Relaxed structures from a DFT study of atomic Br adsorbed on bare Cu(111)

They can include metastable forms and reference structures, such as a clean host or a free molecule. Learned potentials proposed many of the starting structures, and made any amorphous part.

A slab (BrCu64), relaxed in rev-vdW-DF2 with the first 32 atoms held:
65
Lattice="10.204 0 0 -5.102 8.8369 0 0 0 23.3059" pbc="T T F"
Cu 0 1.473 5.066
Cu 2.551 1.473 5.066
Cu 5.102 1.473 5.066
Cu 7.653 1.473 5.066
Cu -1.276 3.682 5.066
Cu 1.276 3.682 5.066
Cu 3.826 3.682 5.066
Cu 6.378 3.682 5.066
Cu -2.551 5.891 5.066
Cu 0 5.891 5.066
Cu 2.551 5.891 5.066
Cu 5.102 5.891 5.066
Cu -3.826 8.1 5.066
Cu -1.276 8.1 5.066
Cu 1.276 8.1 5.066
Cu 3.826 8.1 5.066
Cu 1.276 0.737 7.15
Cu 3.826 0.737 7.15
Cu 6.378 0.737 7.15
Cu 8.928 0.737 7.15
Cu 0 2.946 7.15
Cu 2.551 2.946 7.15
Cu 5.102 2.946 7.15
Cu 7.653 2.946 7.15
Cu -1.276 5.155 7.15
Cu 1.276 5.155 7.15
Cu 3.826 5.155 7.15
Cu 6.378 5.155 7.15
Cu -2.551 7.364 7.15
Cu 0 7.364 7.15
Cu 2.552 7.364 7.15
Cu 5.102 7.364 7.15
Cu 2.534 0.01 9.235
Cu 5.071 0.01 9.231
Cu 7.605 0.012 9.237
Cu 10.172 0.023 9.205
Cu 1.24 2.226 9.205
Cu 3.794 2.225 9.211
Cu 6.348 2.226 9.215
Cu 8.9 2.226 9.205
Cu 2.517 4.435 9.212
Cu 5.07 4.437 9.217
Cu 7.624 4.436 9.215
Cu -0.034 4.454 9.236
Cu 1.237 6.65 9.229
Cu 3.795 6.649 9.212
Cu 6.348 6.648 9.211
Cu -1.299 6.65 9.23
Cu -0.041 1.497 11.273
Cu 2.501 1.511 11.27
Cu 5.063 1.528 11.253
Cu 7.623 1.511 11.268
Cu -1.323 3.689 11.269
Cu 1.244 3.691 11.268
Cu 3.787 3.705 11.28
Cu 6.335 3.707 11.281
Cu -2.618 5.898 11.253
Cu -0.042 5.864 11.312
Cu 2.541 5.898 11.251
Cu 5.063 5.914 11.28
Cu -3.884 8.126 11.27
Cu -1.358 8.148 11.314
Cu 3.803 8.125 11.268
Cu 1.278 8.15 11.313
Br -0.032 7.387 13.325

A slab (BrCu64), relaxed in vdW-DF2 with the first 32 atoms held:
65
Lattice="10.6168 0 0 -5.3084 9.1944 0 0 0 24.2489" pbc="T T F"
Cu 0 1.533 5.271
Cu 2.655 1.533 5.271
Cu 5.308 1.533 5.271
Cu 7.963 1.533 5.271
Cu -1.327 3.831 5.271
Cu 1.327 3.831 5.271
Cu 3.981 3.831 5.271
Cu 6.636 3.831 5.271
Cu -2.655 6.13 5.271
Cu 0 6.13 5.271
Cu 2.655 6.13 5.271
Cu 5.308 6.13 5.271
Cu -3.981 8.428 5.271
Cu -1.327 8.428 5.271
Cu 1.327 8.428 5.271
Cu 3.981 8.428 5.271
Cu 1.327 0.766 7.439
Cu 3.981 0.766 7.439
Cu 6.636 0.766 7.439
Cu 9.289 0.766 7.439
Cu 0 3.065 7.439
Cu 2.655 3.065 7.439
Cu 5.308 3.065 7.439
Cu 7.963 3.065 7.439
Cu -1.327 5.363 7.439
Cu 1.327 5.363 7.439
Cu 3.981 5.363 7.439
Cu 6.636 5.363 7.439
Cu -2.655 7.662 7.439
Cu 0 7.662 7.439
Cu 2.655 7.662 7.439
Cu 5.308 7.662 7.439
Cu 2.65 0.003 9.606
Cu 5.285 0.002 9.612
Cu 7.917 0.003 9.61
Cu 10.593 0.02 9.569
Cu 1.298 2.31 9.569
Cu 3.955 2.31 9.576
Cu 6.616 2.312 9.58
Cu 9.27 2.31 9.569
Cu -0.026 4.635 9.61
Cu 2.628 4.607 9.575
Cu 5.284 4.612 9.584
Cu 7.941 4.608 9.58
Cu -1.34 6.915 9.612
Cu 1.292 6.916 9.613
Cu 3.96 6.914 9.575
Cu 6.612 6.913 9.576
Cu -0.027 1.548 11.733
Cu 2.613 1.569 11.729
Cu 5.283 1.597 11.698
Cu 7.95 1.569 11.726
Cu -1.365 3.824 11.726
Cu 1.314 3.825 11.727
Cu 3.956 3.846 11.742
Cu 6.604 3.849 11.741
Cu -2.723 6.119 11.698
Cu 2.675 6.118 11.695
Cu 5.283 6.144 11.742
Cu -4.034 8.446 11.729
Cu 3.979 8.443 11.727
Cu -0.031 6.062 11.778
Cu -1.425 8.485 11.776
Cu 1.371 8.489 11.778
Br -0.015 7.672 13.87

A slab (BrCu64), relaxed in RPBE with the first 32 atoms held:
65
Lattice="10.3882 0 0 -5.1941 8.9965 0 0 0 23.7268" pbc="T T F"
Cu 0 1.5 5.158
Cu 2.598 1.5 5.158
Cu 5.194 1.5 5.158
Cu 7.792 1.5 5.158
Cu -1.299 3.749 5.158
Cu 1.299 3.749 5.158
Cu 3.895 3.749 5.158
Cu 6.493 3.749 5.158
Cu -2.598 5.998 5.158
Cu 0 5.998 5.158
Cu 2.598 5.998 5.158
Cu 5.194 5.998 5.158
Cu -3.895 8.247 5.158
Cu -1.299 8.247 5.158
Cu 1.299 8.247 5.158
Cu 3.895 8.247 5.158
Cu 1.299 0.75 7.279
Cu 3.895 0.75 7.279
Cu 6.493 0.75 7.279
Cu 9.089 0.75 7.279
Cu 0 2.999 7.279
Cu 2.598 2.999 7.279
Cu 5.194 2.999 7.279
Cu 7.792 2.999 7.279
Cu -1.299 5.248 7.279
Cu 1.299 5.248 7.279
Cu 3.895 5.248 7.279
Cu 6.493 5.248 7.279
Cu -2.598 7.497 7.279
Cu 0 7.497 7.279
Cu 2.598 7.497 7.279
Cu 5.194 7.497 7.279
Cu 2.582 0.009 9.402
Cu 5.162 0.009 9.398
Cu 7.739 0.011 9.404
Cu 10.355 0.023 9.369
Cu 1.262 2.266 9.369
Cu 3.862 2.265 9.375
Cu 6.463 2.266 9.379
Cu 9.06 2.266 9.368
Cu -0.035 4.537 9.403
Cu 2.562 4.515 9.375
Cu 5.161 4.517 9.381
Cu 7.761 4.516 9.379
Cu -1.323 6.771 9.398
Cu 1.259 6.771 9.396
Cu 3.864 6.769 9.375
Cu 6.462 6.769 9.375
Cu 5.155 1.559 11.448
Cu -2.668 6.003 11.449
Cu 2.589 6.003 11.447
Cu -0.042 1.524 11.469
Cu 2.546 1.538 11.465
Cu 7.76 1.538 11.464
Cu -1.347 3.756 11.464
Cu 1.266 3.757 11.464
Cu 3.856 3.772 11.476
Cu 6.45 3.774 11.477
Cu -0.043 5.973 11.519
Cu 5.154 6.021 11.476
Cu -3.954 8.273 11.465
Cu -1.38 8.293 11.521
Cu 1.298 8.296 11.521
Cu 3.872 8.271 11.464
Br -0.032 7.519 13.573
